Relaxed structures from a DFT study of Mo(cyclo[CCHCHCHCH]) adsorbed on Si-terminated tetragonal MoSi2(112)

They can include metastable forms and reference structures, such as a clean host or a free molecule. Learned potentials proposed many of the starting structures, and made any amorphous part.

A slab (C5H4Mo25Si60), relaxed in rev-vdW-DF2 with the first 48 atoms held:
94
Lattice="12.8556 0 0 -3.222 9.6417 0 0 0 25" pbc="T T F"
Si 3.178 3.18 6
Si 9.606 3.18 6
Si -0.039 6.394 6
Si 6.389 6.394 6
Si 3.172 9.608 6
Si 9.6 9.608 6
Si 5.609 2.397 6.673
Si 12.036 2.397 6.673
Si 2.392 5.611 6.673
Si 8.82 5.611 6.673
Si -0.825 8.825 6.673
Si 5.603 8.825 6.673
Mo 1.581 1.583 7.321
Mo 8.009 1.583 7.321
Mo 4.793 4.797 7.321
Mo 11.22 4.797 7.321
Mo 1.576 8.011 7.321
Mo 8.004 8.011 7.321
Si 3.982 0.769 7.968
Si 10.41 0.769 7.968
Si 0.765 3.983 7.968
Si 7.193 3.983 7.968
Si 3.977 7.197 7.968
Si 10.404 7.197 7.968
Si 3.196 3.199 8.641
Si 9.624 3.199 8.641
Si -0.02 6.413 8.641
Si 6.407 6.413 8.641
Si 3.191 9.627 8.641
Si 9.619 9.627 8.641
Mo 5.597 2.385 9.289
Mo 12.024 2.385 9.289
Mo 2.38 5.599 9.289
Mo 8.808 5.599 9.289
Mo -0.836 8.813 9.289
Mo 5.591 8.813 9.289
Si 1.57 1.571 9.937
Si 7.997 1.571 9.937
Si 4.781 4.785 9.937
Si 11.209 4.785 9.937
Si 1.564 7.999 9.937
Si 7.992 7.999 9.937
Si 4 0.787 10.609
Si 10.428 0.787 10.609
Si 0.784 4.001 10.609
Si 7.212 4.001 10.609
Si 3.995 7.215 10.609
Si 10.423 7.215 10.609
Mo 3.178 9.615 11.229
Mo 3.197 3.194 11.275
Mo 9.612 3.195 11.304
Mo -0.031 6.4 11.258
Mo 6.396 6.425 11.266
Mo 9.622 9.613 11.257
Si 12.049 2.368 11.849
Si 2.404 5.61 11.844
Si 8.806 5.613 11.847
Si -0.819 8.822 11.846
Si 5.604 2.398 11.862
Si 5.595 8.831 11.873
Si 8.003 1.585 12.561
Si 11.222 4.817 12.684
Si 1.562 8.004 12.733
Si 7.992 8.027 12.742
Si 1.572 1.583 12.772
Si 4.801 4.789 12.755
Mo 4.019 0.784 13.155
Mo 10.421 0.795 13.172
Mo 0.805 4.027 13.171
Mo 7.228 4.028 13.171
Mo -2.414 7.236 13.168
Mo 4.011 7.226 13.172
Si 3.199 9.593 13.815
Si 12.79 0.002 13.866
Si 3.202 3.192 13.866
Si -0.055 6.416 13.857
Si 6.395 6.4 13.857
Si 9.519 3.164 14.068
Si 11.922 2.635 14.278
Si 8.867 5.683 14.303
Si 2.373 5.758 14.313
Si -0.83 8.947 14.325
Si 5.683 2.36 14.365
Si 5.653 8.807 14.52
Mo 7.941 1.518 15.118
C 5.423 9.404 16.306
H 10.511 1.014 16.531
C 9.446 0.901 16.725
H 3.216 9.048 16.653
C 7.302 0.059 16.773
C 7.29 1.341 17.398
C 8.618 1.861 17.375
H 6.425 1.824 17.847
H 8.941 2.811 17.792

A slab (C5H4Mo25Si60), relaxed in rev-vdW-DF2 with the first 48 atoms held:
94
Lattice="12.8556 0 0 -3.222 9.6417 0 0 0 25" pbc="T T F"
Si 3.178 3.18 6
Si 9.606 3.18 6
Si -0.039 6.394 6
Si 6.389 6.394 6
Si 3.172 9.608 6
Si 9.6 9.608 6
Si 5.609 2.397 6.673
Si 12.036 2.397 6.673
Si 2.392 5.611 6.673
Si 8.82 5.611 6.673
Si -0.825 8.825 6.673
Si 5.603 8.825 6.673
Mo 1.581 1.583 7.321
Mo 8.009 1.583 7.321
Mo 4.793 4.797 7.321
Mo 11.22 4.797 7.321
Mo 1.576 8.011 7.321
Mo 8.004 8.011 7.321
Si 3.982 0.769 7.968
Si 10.41 0.769 7.968
Si 0.765 3.983 7.968
Si 7.193 3.983 7.968
Si 3.977 7.197 7.968
Si 10.404 7.197 7.968
Si 3.196 3.199 8.641
Si 9.624 3.199 8.641
Si -0.02 6.413 8.641
Si 6.407 6.413 8.641
Si 3.191 9.627 8.641
Si 9.619 9.627 8.641
Mo 5.597 2.385 9.289
Mo 12.024 2.385 9.289
Mo 2.38 5.599 9.289
Mo 8.808 5.599 9.289
Mo -0.836 8.813 9.289
Mo 5.591 8.813 9.289
Si 1.57 1.571 9.937
Si 7.997 1.571 9.937
Si 4.781 4.785 9.937
Si 11.209 4.785 9.937
Si 1.564 7.999 9.937
Si 7.992 7.999 9.937
Si 4 0.787 10.609
Si 10.428 0.787 10.609
Si 0.784 4.001 10.609
Si 7.212 4.001 10.609
Si 3.995 7.215 10.609
Si 10.423 7.215 10.609
Mo 9.619 3.19 11.241
Mo 3.196 3.183 11.269
Mo -0.027 6.407 11.256
Mo 6.411 6.402 11.275
Mo 3.183 9.611 11.251
Mo 9.611 9.638 11.281
Si 5.615 2.385 11.85
Si -0.873 8.839 11.845
Si 5.6 8.827 11.84
Si 12.038 2.404 11.857
Si 2.353 5.605 11.885
Si 8.834 5.6 11.858
Si -1.609 4.825 12.589
Si 1.66 7.996 12.61
Si 8.008 1.552 12.721
Si 4.811 4.778 12.702
Si 8.033 7.987 12.735
Si 1.583 1.585 12.793
Mo 10.433 0.779 13.137
Mo 4.036 0.796 13.164
Mo 0.797 4.044 13.195
Mo 7.237 3.997 13.172
Mo 4.027 7.224 13.163
Mo 10.405 7.219 13.178
Si 3.213 3.144 13.863
Si 9.605 3.104 13.855
Si 6.428 6.354 13.865
Si 3.213 9.572 13.855
Si 9.625 9.583 13.897
Si -0.336 8.418 14.154
Si 5.782 2.322 14.323
Si -0.791 2.371 14.331
Si 8.992 5.507 14.335
Si 5.792 8.754 14.309
Si 2.654 5.505 14.352
Si 0.283 6.196 14.725
Mo 11.26 4.64 15.169
C -0.226 5.789 16.534
H -2.02 7.146 16.721
H 0.763 3.777 16.762
C -0.122 4.394 16.902
C -1.583 6.162 16.883
C 11.477 3.929 17.41
C 10.574 5.029 17.403
H 11.26 2.926 17.769
H 9.547 5.014 17.761
